Relaxed structures from a DFT study of an adatom of Li on free-standing monolayer h-BN

They can include metastable forms and reference structures, such as a clean host or a free molecule. Learned potentials proposed many of the starting structures, and made any amorphous part.

A slab (B81LiN81, net moment 1 μB), relaxed in HSE06:
163
Lattice="22.4557 0 0 -11.2278 19.4472 0 0 0 16" pbc="T T F"
B 2.499 0.002 6.703
B 4.991 0 6.682
B 7.486 0 6.673
B 9.98 0 6.671
B 12.475 0 6.675
B 14.969 0 6.686
B 17.462 0.002 6.707
N 0 1.44 6.722
N 2.496 1.441 6.696
N 4.991 1.441 6.679
N 7.485 1.44 6.67
N 9.98 1.44 6.669
N 12.475 1.44 6.673
N 14.97 1.441 6.683
N 17.465 1.441 6.699
N 19.96 1.44 6.723
B -1.247 2.163 6.718
B 1.251 2.163 6.703
B 3.744 2.162 6.685
B 6.238 2.161 6.673
B 8.733 2.161 6.669
B 11.228 2.161 6.67
B 13.722 2.161 6.677
B 16.216 2.162 6.689
B 18.71 2.163 6.705
N -1.247 3.601 6.699
N 1.248 3.601 6.689
N 3.743 3.601 6.678
N 6.238 3.601 6.67
N 8.733 3.601 6.667
N 11.228 3.601 6.668
N 13.723 3.601 6.673
N 16.218 3.601 6.682
N 18.713 3.601 6.692
B -2.496 4.322 6.692
B 0.001 4.322 6.691
B 2.496 4.322 6.681
B 4.991 4.322 6.673
B 7.486 4.322 6.668
B 9.98 4.322 6.667
B 12.475 4.322 6.67
B 14.97 4.322 6.676
B 17.465 4.322 6.684
N -2.495 5.761 6.682
N 0 5.761 6.681
N 2.495 5.762 6.675
N 4.99 5.762 6.67
N 7.485 5.762 6.667
N 9.98 5.762 6.666
N 12.475 5.762 6.668
N 14.97 5.762 6.673
N 17.465 5.762 6.678
B -3.743 6.482 6.678
B -1.247 6.482 6.68
B 1.248 6.482 6.676
B 3.743 6.482 6.672
B 6.238 6.482 6.668
B 8.733 6.482 6.667
B 11.228 6.482 6.668
B 13.723 6.482 6.67
B 16.218 6.482 6.674
N -3.743 7.923 6.673
N -1.248 7.922 6.674
N 1.248 7.923 6.672
N 3.743 7.923 6.67
N 6.238 7.923 6.669
N 8.733 7.923 6.668
N 11.228 7.923 6.669
N 13.723 7.923 6.67
N 16.218 7.923 6.672
B -4.99 8.643 6.672
B -2.495 8.643 6.673
B 0 8.643 6.672
B 2.495 8.643 6.671
B 4.99 8.643 6.67
B 7.485 8.643 6.67
B 9.98 8.643 6.671
B 12.475 8.643 6.671
B 14.97 8.643 6.671
N -4.99 10.084 6.671
N -2.495 10.083 6.67
N 0 10.083 6.67
N 2.495 10.084 6.671
N 4.99 10.084 6.672
N 7.485 10.083 6.674
N 9.98 10.083 6.674
N 12.475 10.083 6.674
N 14.97 10.084 6.672
B -6.238 10.804 6.673
B -3.743 10.804 6.671
B -1.247 10.804 6.671
B 1.248 10.804 6.671
B 3.743 10.804 6.673
B 6.238 10.803 6.676
B 8.733 10.803 6.678
B 11.228 10.803 6.677
B 13.723 10.803 6.675
N -6.238 12.244 6.675
N -3.743 12.244 6.671
N -1.247 12.244 6.67
N 1.248 12.244 6.672
N 3.743 12.244 6.676
N 6.238 12.244 6.68
N 8.733 12.244 6.684
N 11.228 12.244 6.684
N 13.723 12.244 6.679
B -7.485 12.964 6.68
B -4.99 12.965 6.674
B -2.495 12.965 6.671
B 0 12.965 6.671
B 2.495 12.965 6.675
B 4.99 12.964 6.681
B 7.485 12.963 6.687
B 9.98 12.963 6.69
B 12.475 12.963 6.686
N -7.486 14.405 6.684
N -4.99 14.405 6.676
N -2.495 14.405 6.671
N 0 14.405 6.672
N 2.495 14.405 6.677
N 4.991 14.405 6.686
N 7.486 14.405 6.695
N 9.98 14.405 6.701
N 12.475 14.405 6.694
B -8.733 15.125 6.694
B -6.238 15.125 6.681
B -3.743 15.126 6.674
B -1.247 15.125 6.672
B 1.248 15.126 6.675
B 3.743 15.125 6.684
B 6.238 15.125 6.696
B 8.733 15.122 6.708
B 11.228 15.122 6.707
N -8.733 16.566 6.7
N -6.238 16.566 6.683
N -3.743 16.566 6.674
N -1.247 16.566 6.671
N 1.248 16.566 6.676
N 3.743 16.566 6.686
N 6.238 16.566 6.703
N 8.733 16.566 6.726
N 11.228 16.566 6.724
B -9.978 17.285 6.719
B -7.484 17.286 6.692
B -4.99 17.286 6.678
B -2.495 17.286 6.672
B 0 17.286 6.673
B 2.495 17.286 6.681
B 4.989 17.286 6.696
B 7.483 17.285 6.722
N -9.98 18.727 6.722
N -7.485 18.727 6.69
N -4.99 18.727 6.676
N -2.495 18.727 6.671
N 0 18.727 6.672
N 2.495 18.727 6.68
N 4.99 18.727 6.694
N 7.485 18.727 6.725
B 0.009 0.005 6.751
B 19.952 0.005 6.752
B 9.98 17.276 6.753
N 9.98 18.727 6.837
Li 9.982 18.728 9.334

A slab (B81LiN81, net moment 1 μB), relaxed in HSE06:
163
Lattice="22.4557 0 0 -11.2278 19.4472 0 0 0 16" pbc="T T F"
B 0 0 5.927
B 2.495 0 5.929
B 4.99 0 5.945
B 17.465 0 5.942
B 19.96 0 5.926
N 0 1.441 5.927
N 2.495 1.441 5.932
N 19.96 1.441 5.929
B -1.248 2.161 5.933
B 1.248 2.161 5.933
B 3.743 2.161 5.947
B 18.713 2.161 5.949
N -1.248 3.602 5.948
N 1.248 3.602 5.946
N -8.733 16.566 5.941
N 6.237 16.566 5.945
N 8.733 16.566 5.932
N 11.228 16.566 5.934
B -9.98 17.286 5.933
B -7.485 17.286 5.941
B 7.485 17.286 5.933
B 9.98 17.286 5.93
N -9.98 18.727 5.928
N -7.485 18.727 5.933
N 7.485 18.727 5.926
N 9.98 18.727 5.927
B 7.485 0 5.971
B 9.98 0 5.991
B 12.475 0 5.992
B 14.97 0 5.972
N 4.99 1.441 5.952
N 7.485 1.441 5.983
N 9.98 1.441 6.006
N 12.475 1.441 6.009
N 14.97 1.441 5.988
N 17.465 1.441 5.954
B 6.238 2.161 5.976
B 8.733 2.161 6.005
B 11.228 2.161 6.019
B 13.723 2.161 6.011
B 16.218 2.161 5.982
N 3.743 3.602 5.963
N 6.238 3.601 5.994
N 8.733 3.601 6.024
N 11.228 3.601 6.039
N 13.723 3.601 6.033
N 16.218 3.601 6.005
N 18.713 3.602 5.97
B -2.495 4.322 5.969
B 0 4.322 5.956
B 2.495 4.322 5.963
B 4.99 4.322 5.987
B 7.485 4.322 6.019
B 9.98 4.322 6.042
B 12.475 4.321 6.047
B 14.97 4.322 6.031
B 17.465 4.322 5.999
N -2.495 5.762 5.992
N 0 5.762 5.977
N 2.495 5.762 5.983
N 4.99 5.762 6.007
N 7.485 5.762 6.036
N 17.465 5.762 6.022
B -3.743 6.482 6.016
B -1.248 6.482 5.993
B 1.248 6.483 5.989
B 3.743 6.483 6.002
B 6.238 6.482 6.028
B 16.218 6.482 6.044
N -3.743 7.923 6.031
N -1.248 7.923 6.011
N 1.247 7.923 6.006
N 3.743 7.923 6.017
N 6.238 7.923 6.038
B -4.99 8.643 6.045
B -2.495 8.643 6.024
B 0 8.643 6.012
B 2.495 8.643 6.014
B 4.99 8.643 6.028
B 7.485 8.643 6.048
N -4.99 10.084 6.043
N -2.495 10.084 6.028
N 0 10.084 6.018
N 2.495 10.084 6.018
N 4.99 10.084 6.027
N 7.485 10.084 6.041
B -6.238 10.804 6.042
B -3.743 10.804 6.031
B -1.248 10.804 6.021
B 1.247 10.804 6.016
B 3.742 10.804 6.018
B 6.238 10.804 6.026
B 8.733 10.804 6.036
B 11.228 10.804 6.044
B 13.723 10.804 6.046
N -6.238 12.244 6.022
N -3.743 12.245 6.019
N -1.248 12.245 6.014
N 1.247 12.245 6.01
N 3.742 12.244 6.008
N 6.238 12.244 6.008
N 8.733 12.244 6.012
N 11.228 12.244 6.017
N 13.723 12.244 6.021
B -7.485 12.965 6.008
B -4.99 12.965 6.01
B -2.495 12.965 6.01
B 0 12.965 6.007
B 2.495 12.965 6.002
B 4.99 12.965 5.998
B 7.485 12.965 5.996
B 9.98 12.964 5.998
B 12.475 12.964 6.003
N -7.485 14.405 5.98
N -4.99 14.405 5.989
N -2.495 14.405 5.996
N 0 14.405 5.996
N 2.495 14.405 5.989
N 4.99 14.405 5.978
N 7.485 14.405 5.969
N 9.98 14.405 5.967
N 12.475 14.405 5.971
B -8.733 15.125 5.963
B -6.238 15.125 5.973
B -3.743 15.125 5.985
B -1.248 15.126 5.992
B 1.247 15.126 5.989
B 3.742 15.126 5.977
B 6.237 15.125 5.963
B 8.733 15.125 5.954
B 11.228 15.125 5.956
N -6.238 16.566 5.954
N -3.743 16.566 5.972
N -1.248 16.566 5.984
N 1.247 16.566 5.982
N 3.742 16.566 5.966
B -4.99 17.286 5.959
B -2.495 17.286 5.978
B 0 17.286 5.985
B 2.495 17.286 5.975
B 4.99 17.286 5.953
N -4.99 18.727 5.955
N -2.495 18.727 5.979
N 0 18.727 5.989
N 2.495 18.727 5.979
N 4.99 18.727 5.953
N 9.98 5.762 6.058
N 12.475 5.762 6.063
N 14.97 5.762 6.051
B 8.733 6.482 6.053
B 11.228 6.482 6.066
B 13.723 6.482 6.064
N 8.733 7.923 6.059
N 11.228 7.923 6.07
N 13.723 7.923 6.07
N 16.218 7.923 6.055
B 9.98 8.643 6.063
B 12.475 8.643 6.068
B 14.97 8.643 6.062
N 9.98 10.084 6.052
N 12.475 10.084 6.058
N 14.97 10.084 6.055
Li 10.008 18.722 10.074

A slab (B81LiN81, charge -1, net moment 2 μB), relaxed in HSE06:
163
Lattice="22.4557 0 0 -11.2278 19.4472 0 0 0 16" pbc="T T F"
Li 0.737 1.733 5.046
B -0.001 0.001 10.932
B 2.494 0.001 10.913
B 4.989 0 10.888
B 7.485 0 10.87
B 9.98 0 10.865
B 12.476 0 10.872
B 14.971 0 10.889
B 17.466 0.001 10.912
B 19.961 0.001 10.93
N 0 1.441 10.949
N 2.495 1.441 10.923
N 4.99 1.441 10.891
N 7.485 1.441 10.871
N 9.98 1.441 10.866
N 12.475 1.441 10.874
N 14.97 1.441 10.894
N 17.465 1.441 10.921
N 19.96 1.441 10.945
B 1.246 2.161 10.938
B 3.741 2.161 10.909
B 6.237 2.161 10.883
B 8.733 2.161 10.869
B 11.228 2.161 10.871
B 13.723 2.161 10.886
B 16.219 2.161 10.911
B 18.714 2.161 10.937
N 1.247 3.601 10.94
N 3.742 3.601 10.908
N 6.237 3.601 10.881
N 8.733 3.601 10.868
N 11.228 3.601 10.87
N 13.723 3.601 10.886
N 16.218 3.601 10.912
N 18.713 3.601 10.939
B -2.495 4.321 10.943
B -0.001 4.321 10.943
B 2.494 4.321 10.921
B 4.989 4.321 10.893
B 7.485 4.321 10.874
B 9.98 4.322 10.869
B 12.476 4.321 10.878
B 14.971 4.321 10.899
B 17.466 4.321 10.924
N -2.495 5.762 10.933
N 0 5.762 10.931
N 2.495 5.762 10.911
N 4.99 5.762 10.887
N 7.485 5.762 10.87
N 9.98 5.762 10.866
N 12.475 5.762 10.875
N 14.97 5.762 10.894
N 17.465 5.762 10.917
B -3.742 6.482 10.92
B -1.248 6.482 10.926
B 1.247 6.482 10.916
B 3.741 6.482 10.895
B 6.237 6.482 10.876
B 8.732 6.482 10.867
B 11.228 6.482 10.87
B 13.723 6.482 10.883
B 16.219 6.482 10.902
N -3.743 7.923 10.905
N -1.248 7.923 10.909
N 1.247 7.923 10.9
N 3.742 7.923 10.884
N 6.237 7.923 10.869
N 8.733 7.923 10.863
N 11.228 7.923 10.866
N 13.723 7.923 10.877
N 16.218 7.923 10.892
B -4.99 8.643 10.894
B -2.495 8.643 10.901
B 0 8.643 10.899
B 2.494 8.643 10.888
B 4.989 8.643 10.874
B 7.485 8.643 10.865
B 9.98 8.643 10.864
B 12.476 8.643 10.87
B 14.971 8.643 10.882
N -4.99 10.084 10.881
N -2.495 10.084 10.885
N 0 10.084 10.883
N 2.495 10.084 10.875
N 4.99 10.084 10.867
N 7.485 10.084 10.862
N 9.98 10.084 10.861
N 12.475 10.084 10.866
N 14.97 10.084 10.874
B -6.237 10.804 10.876
B -3.743 10.804 10.88
B -1.248 10.804 10.88
B 1.247 10.804 10.876
B 3.742 10.804 10.869
B 6.237 10.804 10.865
B 8.733 10.804 10.863
B 11.228 10.804 10.865
B 13.723 10.804 10.87
N -6.238 12.245 10.868
N -3.743 12.245 10.869
N -1.248 12.245 10.868
N 1.247 12.245 10.866
N 3.742 12.245 10.864
N 6.237 12.245 10.863
N 8.733 12.245 10.864
N 11.228 12.245 10.866
N 13.723 12.245 10.867
B -7.485 12.965 10.87
B -4.99 12.965 10.868
B -2.495 12.965 10.867
B 0 12.965 10.866
B 2.495 12.965 10.865
B 4.99 12.965 10.866
B 7.485 12.965 10.868
B 9.98 12.965 10.87
B 12.475 12.965 10.871
N -7.485 14.406 10.87
N -4.99 14.405 10.864
N -2.495 14.405 10.861
N 0 14.405 10.86
N 2.495 14.405 10.862
N 4.99 14.405 10.867
N 7.485 14.406 10.873
N 9.98 14.406 10.877
N 12.475 14.406 10.875
B -8.733 15.126 10.879
B -6.238 15.126 10.87
B -3.743 15.126 10.863
B -1.248 15.126 10.861
B 1.248 15.126 10.862
B 3.743 15.126 10.868
B 6.238 15.126 10.877
B 8.733 15.127 10.883
B 11.228 15.127 10.884
N -8.733 16.566 10.887
N -6.238 16.566 10.873
N -3.743 16.566 10.862
N -1.248 16.566 10.858
N 1.247 16.566 10.862
N 3.742 16.566 10.872
N 6.238 16.566 10.886
N 8.733 16.566 10.896
N 11.228 16.566 10.897
B -9.981 17.288 10.902
B -7.486 17.287 10.886
B -4.99 17.287 10.871
B -2.495 17.286 10.862
B 0 17.286 10.862
B 2.495 17.287 10.871
B 4.99 17.287 10.885
B 7.485 17.287 10.9
B 9.98 17.288 10.908
N -9.98 18.727 10.917
N -7.485 18.727 10.894
N -4.99 18.727 10.873
N -2.495 18.727 10.863
N 0 18.727 10.863
N 2.495 18.727 10.875
N 4.99 18.727 10.894
N 7.485 18.727 10.915
N 9.98 18.727 10.926
B -1.248 2.161 10.95
N -1.248 3.601 10.954

A slab (B81LiN81, charge +1), relaxed in HSE06:
163
Lattice="22.4557 0 0 -11.2278 19.4472 0 0 0 16" pbc="T T F"
B 9.974 0.006 7.049
B 3.738 6.488 7.047
N 1.24 7.926 7.04
N 3.736 7.927 7.038
N 6.231 7.927 7.049
B -0.008 8.648 7.042
B 2.488 8.648 7.035
B 4.984 8.647 7.042
N -0.007 10.088 7.035
N 2.488 10.088 7.031
N 4.984 10.088 7.043
B -1.255 10.808 7.041
B 1.24 10.808 7.03
B 3.735 10.808 7.036
N -1.255 12.249 7.038
N 1.241 12.249 7.03
N 3.736 12.249 7.04
B -2.502 12.969 7.046
B -0.007 12.969 7.032
B 2.487 12.969 7.035
N -2.503 14.41 7.045
N -0.007 14.41 7.033
N 2.489 14.411 7.04
B -1.254 15.13 7.038
B 1.24 15.131 7.037
N -1.255 16.571 7.04
N 1.24 16.571 7.043
B -2.5 17.292 7.048
B -0.007 17.292 7.042
N -0.007 18.732 7.047
B 4.992 0.009 7.115
B 7.483 0.007 7.064
B 12.466 0.006 7.06
B 14.958 0.007 7.093
N 4.984 1.446 7.106
N 7.479 1.446 7.064
N 9.973 1.446 7.053
N 12.468 1.446 7.067
N 14.962 1.446 7.1
N 17.457 1.446 7.149
B 1.247 2.176 7.135
B 3.744 2.171 7.115
B 6.236 2.169 7.076
B 8.728 2.167 7.056
B 11.22 2.167 7.061
B 13.712 2.167 7.083
B 16.204 2.169 7.119
N -1.256 3.605 7.117
N 1.241 3.605 7.1
N 3.736 3.605 7.084
N 6.231 3.606 7.065
N 8.726 3.606 7.058
N 11.22 3.606 7.067
N 13.715 3.606 7.087
N 16.209 3.606 7.11
N 18.704 3.605 7.127
B -0.008 4.331 7.092
B 2.492 4.331 7.079
B 4.987 4.329 7.065
B 7.481 4.327 7.057
B 9.974 4.327 7.063
B 12.467 4.327 7.078
B 14.96 4.328 7.096
B 17.453 4.329 7.111
B 19.948 4.331 7.11
N -2.503 5.766 7.087
N -0.008 5.765 7.068
N 2.488 5.766 7.056
N 4.984 5.766 7.051
N 7.478 5.766 7.055
N 9.973 5.766 7.068
N 12.468 5.766 7.083
N 14.962 5.766 7.094
N 17.457 5.766 7.097
B -1.256 6.489 7.068
B 1.241 6.489 7.053
B 6.232 6.487 7.05
B 8.727 6.486 7.063
B 11.22 6.485 7.079
B 13.714 6.486 7.09
B 16.208 6.487 7.093
B 18.703 6.488 7.086
N -3.751 7.927 7.075
N -1.255 7.926 7.054
N 8.726 7.927 7.069
N 11.22 7.926 7.088
N 13.715 7.927 7.095
N 16.21 7.927 7.09
B -2.503 8.648 7.06
B 7.478 8.645 7.062
B 9.973 8.644 7.085
B 12.468 8.644 7.098
B 14.962 8.645 7.095
B 17.457 8.647 7.08
N -4.998 10.088 7.078
N -2.503 10.088 7.054
N 7.479 10.088 7.07
N 9.973 10.087 7.1
N 12.468 10.087 7.112
N 14.962 10.087 7.1
B -3.75 10.807 7.063
B 6.23 10.805 7.06
B 8.725 10.803 7.093
B 11.22 10.801 7.118
B 13.716 10.803 7.112
B 16.211 10.805 7.09
N -6.246 12.248 7.092
N -3.751 12.249 7.06
N 6.231 12.249 7.069
N 8.726 12.248 7.112
N 11.22 12.247 7.146
N 13.715 12.248 7.127
B -4.996 12.967 7.074
B 4.982 12.967 7.056
B 7.476 12.963 7.097
B 9.972 12.958 7.146
B 14.965 12.963 7.112
N -7.494 14.409 7.117
N -4.999 14.41 7.073
N 4.984 14.411 7.066
N 7.479 14.409 7.113
B -6.241 15.127 7.093
B -3.748 15.13 7.057
B 3.733 15.13 7.057
B 6.226 15.128 7.094
B 8.72 15.118 7.149
B 13.721 15.118 7.147
N -8.737 16.569 7.147
N -6.245 16.572 7.1
N -3.75 16.572 7.059
N 3.736 16.572 7.07
N 6.23 16.572 7.115
B -7.48 17.292 7.133
B -4.991 17.292 7.08
B 2.485 17.292 7.059
B 4.976 17.293 7.099
N -4.998 18.733 7.084
N -2.502 18.732 7.051
N 2.488 18.732 7.069
N 4.982 18.733 7.114
B -0.008 0.03 7.197
B 2.506 0.015 7.208
B 17.448 0.009 7.15
B 19.934 0.015 7.234
N -0.008 1.448 7.152
N 2.488 1.444 7.162
N 19.952 1.444 7.193
B 18.696 2.171 7.155
B 21.193 2.176 7.151
B 12.469 12.958 7.152
N 9.974 14.409 7.186
N 12.467 14.409 7.187
B 11.22 15.108 7.228
N 8.722 16.569 7.159
B -9.966 17.278 7.193
B 7.465 17.292 7.152
B 9.951 17.279 7.202
N -7.493 18.732 7.161
N 7.478 18.732 7.191
N 11.221 16.577 7.309
N -9.993 18.728 7.301
N 9.978 18.728 7.315
Li 11.226 18.01 8.97

A slab (B81LiN81, net moment 1 μB), relaxed in HSE06:
163
Lattice="22.4557 0 0 -11.2278 19.4472 0 0 0 16" pbc="T T F"
B 9.984 -0.002 5.936
N 9.984 1.439 5.944
N 12.479 1.439 5.934
N 14.974 1.439 5.936
B 11.231 2.159 5.941
B 13.726 2.159 5.934
B 16.222 2.159 5.94
N 11.231 3.599 5.948
N 13.727 3.599 5.935
N 16.222 3.599 5.934
N 18.717 3.599 5.946
B -2.491 4.32 5.95
B 12.479 4.32 5.943
B 14.974 4.32 5.933
B 17.469 4.32 5.936
N -2.491 5.76 5.938
N 12.479 5.76 5.947
N 14.974 5.76 5.931
N 17.469 5.76 5.928
B -3.739 6.48 5.928
B -1.244 6.48 5.942
B 13.727 6.48 5.939
B 16.222 6.48 5.927
N -3.739 7.921 5.919
N -1.244 7.921 5.931
N 13.727 7.921 5.942
N 16.222 7.921 5.924
B -4.987 8.641 5.919
B -2.491 8.641 5.92
B 0.004 8.641 5.937
B 14.974 8.641 5.933
N -4.987 10.082 5.916
N -2.491 10.082 5.913
N 0.004 10.082 5.928
N 14.974 10.082 5.935
B -6.234 10.802 5.926
B -3.739 10.802 5.912
B -1.244 10.802 5.916
B 1.251 10.802 5.936
N -6.234 12.243 5.93
N -3.739 12.243 5.912
N -1.244 12.243 5.912
N 1.251 12.243 5.929
B -7.482 12.963 5.947
B -4.987 12.963 5.922
B -2.491 12.963 5.911
B 0.004 12.963 5.918
B 2.499 12.963 5.94
N -4.987 14.403 5.928
N -2.492 14.403 5.913
N 0.004 14.403 5.917
N 2.499 14.403 5.936
B -6.234 15.124 5.946
B -3.739 15.124 5.923
B -1.244 15.124 5.915
B 1.251 15.124 5.925
B 3.746 15.124 5.947
N -3.739 16.564 5.932
N -1.244 16.564 5.92
N 1.251 16.564 5.925
N 3.746 16.564 5.944
B -4.987 17.284 5.948
B -2.491 17.284 5.929
B 0.004 17.284 5.923
B 2.499 17.284 5.933
N -2.491 18.725 5.938
N 0.004 18.725 5.928
N 2.499 18.725 5.932
N 4.994 18.725 5.949
B 1.251 19.445 5.931
B 3.746 19.445 5.939
B 0.004 -0.002 5.988
B 2.499 -0.002 5.987
B 4.994 -0.002 5.973
B 17.469 -0.002 5.957
B 19.964 -0.002 5.977
N 0.004 1.439 5.985
N 2.499 1.439 5.989
N 4.994 1.439 5.98
N 7.489 1.439 5.962
N 17.469 1.439 5.95
N 19.964 1.439 5.97
B -1.244 2.159 5.974
B 1.251 2.159 5.986
B 3.746 2.159 5.987
B 6.241 2.159 5.975
B 8.736 2.159 5.957
B 18.716 2.159 5.956
N -1.244 3.599 5.964
N 1.251 3.599 5.981
N 3.746 3.599 5.988
N 6.241 3.599 5.982
N 8.736 3.599 5.966
B 0.004 4.32 5.968
B 2.499 4.32 5.983
B 4.994 4.32 5.986
B 7.489 4.32 5.977
B 9.984 4.32 5.96
N 0.004 5.76 5.958
N 2.499 5.76 5.977
N 4.994 5.76 5.986
N 7.489 5.76 5.983
N 9.984 5.76 5.967
B 1.251 6.48 5.963
B 3.746 6.48 5.98
B 6.241 6.48 5.986
B 8.736 6.48 5.978
B 11.231 6.48 5.96
N 1.251 7.921 5.953
N 3.746 7.921 5.975
N 6.241 7.921 5.987
N 8.736 7.921 5.983
N 11.231 7.921 5.965
B 2.499 8.641 5.96
B 4.994 8.641 5.98
B 7.489 8.641 5.987
B 9.984 8.641 5.977
B 12.479 8.641 5.956
N 2.499 10.082 5.952
N 4.994 10.082 5.976
N 7.489 10.082 5.988
N 9.984 10.082 5.982
N 12.479 10.082 5.961
B 3.746 10.802 5.962
B 6.241 10.802 5.982
B 8.736 10.802 5.988
B 11.231 10.802 5.975
B 13.727 10.802 5.951
N 3.746 12.243 5.956
N 6.241 12.243 5.98
N 8.736 12.243 5.99
N 11.231 12.242 5.981
N 13.727 12.243 5.957
B 4.994 12.963 5.967
B 7.489 12.963 5.986
B 9.984 12.963 5.988
B 12.479 12.963 5.973
N -7.482 14.403 5.954
N 4.994 14.403 5.963
N 7.489 14.403 5.985
N 9.984 14.403 5.991
N 12.479 14.403 5.979
B -8.729 15.123 5.971
B 6.241 15.124 5.973
B 8.736 15.123 5.989
B 11.231 15.123 5.988
N -8.729 16.564 5.978
N -6.234 16.564 5.955
N 6.241 16.564 5.968
N 8.736 16.564 5.987
N 11.231 16.564 5.991
B -9.976 17.284 5.988
B -7.481 17.284 5.971
B 4.994 17.284 5.954
B 7.489 17.284 5.976
B 9.984 17.284 5.989
N -9.977 18.725 5.991
N -7.482 18.725 5.979
N -4.987 18.725 5.958
N 7.489 18.725 5.971
N 9.984 18.725 5.988
B -3.739 19.445 5.953
Li 10.656 18.304 10.089

A slab (B81LiN81, net moment 1 μB), relaxed in HSE06:
163
Lattice="22.4557 0 0 -11.2278 19.4472 0 0 0 16" pbc="T T F"
N -2.495 10.084 5.933
N 0 10.084 5.932
B -3.743 10.804 5.939
B -1.248 10.804 5.925
B 1.248 10.804 5.937
N -3.743 12.245 5.935
N -1.248 12.245 5.918
N 1.248 12.245 5.933
B -2.495 12.965 5.927
B 0 12.965 5.925
N -2.495 14.406 5.934
N 0 14.406 5.932
B -1.248 15.126 5.937
B 4.99 0 6.043
B 7.485 0 5.998
B 9.98 0 5.979
B 12.475 0 5.996
B 14.97 0 6.039
N 4.99 1.441 6.042
N 7.485 1.441 6.003
N 9.98 1.441 5.986
N 12.475 1.441 6.001
N 14.97 1.441 6.038
B 6.238 2.161 6.019
B 8.733 2.161 5.993
B 11.228 2.161 5.992
B 13.723 2.161 6.016
N 3.743 3.602 6.041
N 6.238 3.601 6.012
N 8.733 3.601 5.993
N 11.228 3.602 5.992
N 13.723 3.602 6.011
N 16.218 3.602 6.038
B 2.495 4.322 6.04
B 4.99 4.322 6.019
B 7.485 4.322 5.999
B 9.98 4.322 5.991
B 12.475 4.322 5.998
B 14.97 4.322 6.017
B 17.465 4.322 6.038
N -2.495 5.762 6.017
N 0 5.762 6.017
N 2.495 5.762 6.012
N 4.99 5.762 6.003
N 7.485 5.762 5.995
N 9.98 5.762 5.991
N 12.475 5.762 5.995
N 14.971 5.762 6.003
N 17.466 5.762 6.012
B -3.743 6.483 6
B -1.248 6.483 6
B 1.248 6.483 5.999
B 3.743 6.483 5.998
B 6.238 6.483 5.995
B 8.733 6.483 5.993
B 11.228 6.483 5.993
B 13.723 6.483 5.996
B 16.218 6.483 5.998
N -3.743 7.923 5.97
N -1.248 7.923 5.966
N 1.248 7.923 5.97
N 3.743 7.923 5.98
N 6.238 7.923 5.991
N 8.733 7.923 5.998
N 11.228 7.923 5.999
N 13.723 7.923 5.992
N 16.218 7.923 5.981
B -4.99 8.643 5.967
B -2.495 8.643 5.955
B 0 8.643 5.954
B 2.495 8.643 5.966
B 4.99 8.643 5.983
B 7.485 8.643 5.999
B 9.98 8.643 6.005
B 12.475 8.643 6
B 14.97 8.643 5.985
N -4.99 10.084 5.954
N 2.495 10.084 5.952
N 4.99 10.084 5.983
N 7.485 10.084 6.01
N 9.98 10.084 6.021
N 12.475 10.084 6.012
N 14.97 10.084 5.985
B -6.238 10.804 5.971
B 3.743 10.804 5.968
B 6.238 10.804 6.004
B 8.733 10.804 6.027
B 11.228 10.804 6.028
B 13.723 10.804 6.006
N -6.238 12.245 5.977
N 3.743 12.245 5.973
N 6.238 12.245 6.02
N 13.723 12.245 6.023
B -7.485 12.965 6.01
B -4.99 12.965 5.96
B 2.495 12.965 5.957
B 4.99 12.965 6.006
B 7.485 12.965 6.049
N -7.485 14.406 6.028
N -4.99 14.406 5.972
N 2.495 14.406 5.968
N 4.99 14.406 6.024
B -6.238 15.126 6.009
B -3.743 15.126 5.958
B 1.248 15.126 5.955
B 3.743 15.126 6.004
N -6.238 16.566 6.025
N -3.743 16.566 5.973
N -1.248 16.566 5.951
N 1.248 16.566 5.97
N 3.743 16.566 6.02
B -4.99 17.287 6.004
B -2.495 17.287 5.966
B 0 17.287 5.964
B 2.495 17.287 6
N -4.99 18.727 6.015
N -2.495 18.727 5.978
N 0 18.727 5.977
N 2.495 18.727 6.011
B 0.001 0.001 6.118
B 2.496 0 6.09
B 17.465 0 6.086
B 19.96 0.001 6.117
N 0 1.441 6.107
N 2.495 1.441 6.083
N 17.465 1.441 6.079
N 19.96 1.441 6.106
B -1.248 2.162 6.097
B 1.248 2.161 6.087
B 3.743 2.161 6.056
B 16.218 2.161 6.053
B 18.713 2.161 6.085
N -1.248 3.602 6.071
N 1.248 3.602 6.063
N 18.713 3.602 6.061
B -2.495 4.322 6.051
B 0 4.322 6.052
N 8.733 12.245 6.051
N 11.228 12.245 6.052
B 9.98 12.965 6.066
B 12.476 12.965 6.051
N 7.485 14.405 6.072
N 9.98 14.405 6.092
N 12.476 14.405 6.075
B -8.732 15.126 6.063
B 6.237 15.126 6.059
B 8.733 15.125 6.095
B 11.228 15.125 6.097
N -8.732 16.566 6.081
N 6.237 16.566 6.077
N 8.733 16.566 6.114
N 11.228 16.566 6.116
B -9.98 17.286 6.106
B -7.485 17.286 6.06
B 4.99 17.286 6.055
B 7.485 17.286 6.102
B 9.98 17.286 6.122
N -9.98 18.727 6.112
N -7.485 18.727 6.068
N 4.99 18.727 6.064
N 7.485 18.727 6.108
N 9.98 18.727 6.128
Li 9.982 18.729 10.082
